Relaxed surfaces of ScGeSi (Cmcm)

Miller indices refer to the conventional cell with roughly a = 3.9 Å, b = 14.7 Å, c = 3.7 Å. A slab's termination, or an adsorbate's site, needn't be the most stable one. Unless it was free, the lattice is the bulk crystal's, which may come from another functional.

A (010) slab with Ge4 beyond the crystal's formula (Ge6Sc2Si2), relaxed in r2SCAN+rVV10:
10
Lattice="3.7127 0 0 0 3.8333 0 0 0 26.6947" pbc="T T F"
Ge 2.785 0 7.726
Ge 0.928 0 9.63
Ge 2.785 1.917 9.581
Sc 0.928 1.917 11.825
Si 2.785 0 12.622
Si 0.928 0 14.073
Sc 2.785 1.917 14.87
Ge 2.785 0 17.065
Ge 0.928 1.917 17.113
Ge 0.928 0 18.969

A (010) slab with Ge2 beyond the crystal's formula (Ge10Sc8Si8), relaxed in r2SCAN+rVV10:
26
Lattice="3.8333 0 0 0 7.4254 0 0 0 29.7143" pbc="T T F"
Ge 0 6.51 6.912
Ge 1.917 0.747 7.981
Ge 1.917 4.84 7.971
Sc 0 2.784 9.486
Sc 0 6.499 9.761
Si 1.917 0.912 10.424
Si 1.917 4.658 10.412
Si 1.917 2.788 11.829
Si 1.917 6.494 11.94
Sc 0 0.947 12.644
Sc 0 4.623 12.632
Ge 1.917 0.934 14.832
Ge 1.917 4.635 14.846
Ge 0 2.79 14.868
Ge 0 6.491 14.882
Sc 1.917 2.802 17.083
Sc 1.917 6.478 17.071
Si 0 0.932 17.774
Si 0 4.637 17.886
Si 0 2.767 19.302
Si 0 6.514 19.29
Sc 1.917 0.926 19.954
Sc 1.917 4.641 20.228
Ge 0 2.586 21.743
Ge 0 6.679 21.733
Ge 1.917 0.915 22.803

A (010) slab with Sc2Si2 beyond the crystal's formula (Ge6Sc8Si8), relaxed in r2SCAN+rVV10:
22
Lattice="3.7127 0 0 0 7.6665 0 0 0 29.7143" pbc="T T F"
Ge 2.785 5.748 8.311
Sc 0.928 3.958 9.666
Sc 0.928 7.531 9.683
Si 2.785 1.915 10.249
Si 2.785 5.739 10.677
Si 0.928 1.92 11.756
Si 0.928 5.737 12.133
Sc 2.785 0.068 12.646
Sc 2.785 3.76 12.668
Ge 2.785 1.903 14.808
Ge 2.785 5.762 14.819
Ge 0.928 0.014 14.907
Ge 0.928 3.821 14.896
Sc 0.928 5.823 17.046
Sc 0.928 1.849 17.069
Si 2.785 3.846 17.582
Si 2.785 7.663 17.958
Si 0.928 3.845 19.037
Si 0.928 0.002 19.466
Sc 2.785 2.052 20.032
Sc 2.785 5.625 20.048
Ge 0.928 3.835 21.403
